Relaxed structures: In0.375Ga0.625As0.8125P0.1875/AlAs0.75P0.25 on GaAs(001)

Each layer is strained to the substrate's lattice, and an alloy is one quasirandom cell.

A superlattice of the two layers (Al24As38Ga15In9P10), relaxed in r2SCAN:
96
Lattice="7.9917 0 0 0 7.9917 0 0 0 34.4162" pbc="T T T"
Ga 4.004 7.984 0.642
In 7.98 0.016 0.743
Ga 0.006 3.967 0.702
Ga 3.989 4.001 0.653
As 2.014 3.924 2.101
As 5.976 3.922 2.08
As 2.131 0.07 2.189
As 5.855 0.071 2.206
Ga 2.046 2.022 3.634
Ga 5.943 2.039 3.626
In 5.913 5.949 3.692
In 2.08 5.967 3.704
As 7.985 1.989 4.994
As 4 2.097 5.128
As 7.986 6.018 5.195
P 4.003 5.898 5.32
In 4.031 0.006 6.712
In 0.001 3.956 6.707
Ga 3.999 4.001 6.674
In 7.945 0.054 6.762
As 2.116 3.996 8.213
As 5.879 3.992 8.216
As 2.013 0 8.333
P 5.969 0 8.337
Ga 2.045 2.034 9.649
Ga 5.947 1.985 9.613
Ga 2.077 5.959 9.696
Ga 5.92 6.003 9.658
As 7.984 2.096 10.957
As 7.986 5.893 10.999
As 4.005 1.992 11.085
P 4.006 5.999 11.116
In 0.009 0.018 12.494
Ga 4.008 4.014 12.463
Ga 7.979 3.972 12.49
Ga 3.994 7.974 12.485
As 2.008 3.925 13.88
As 5.984 3.926 13.904
As 2.101 0.068 14.005
As 5.897 0.07 13.987
Ga 2.026 2.035 15.431
Ga 5.968 2.018 15.429
In 2.052 5.952 15.499
In 5.944 5.972 15.495
As 4 2.033 16.896
As 7.989 2.015 16.858
P 4 5.972 17.09
As 7.991 5.982 17.059
Al 0.006 0.039 18.34
Al 3.993 0 18.303
Al 4.034 4.004 18.376
Al 7.953 3.962 18.39
As 5.981 0.016 19.726
P 5.986 3.987 19.744
As 2.013 0.014 19.75
As 2.006 3.984 19.762
Al 5.983 2.039 21.103
Al 5.956 5.958 21.105
Al 2.009 1.999 21.173
Al 2.04 5.994 21.171
As 7.967 2.003 22.534
P 4.023 5.988 22.517
As 7.969 5.99 22.515
As 4.022 2.003 22.553
Al 4.043 4.044 23.91
Al 7.945 4.003 23.939
Al 4.049 7.943 23.901
Al 7.94 7.986 23.93
As 2.004 4.004 25.287
P 5.988 4.004 25.292
As 2.003 7.983 25.283
P 5.989 7.983 25.287
Al 5.99 1.995 26.611
Al 5.997 5.996 26.618
Al 2.001 2.001 26.694
Al 1.995 5.99 26.701
As 4.022 1.996 28.069
As 7.965 2.003 28.082
As 4.023 5.994 28.061
As 7.965 5.987 28.074
Al 4.049 4.001 29.474
Al 7.937 4.008 29.513
Al 4.01 7.985 29.476
Al 7.976 7.978 29.487
As 2.021 4.015 30.848
P 5.969 4.015 30.874
As 2.004 7.969 30.885
As 5.987 7.971 30.915
Al 2.009 2.013 32.24
Al 5.98 2.056 32.221
Al 5.935 5.933 32.303
Al 2.056 5.973 32.324
As 3.999 2.004 33.646
As 7.986 2.081 33.594
As 7.987 5.9 33.648
P 4 5.984 33.718
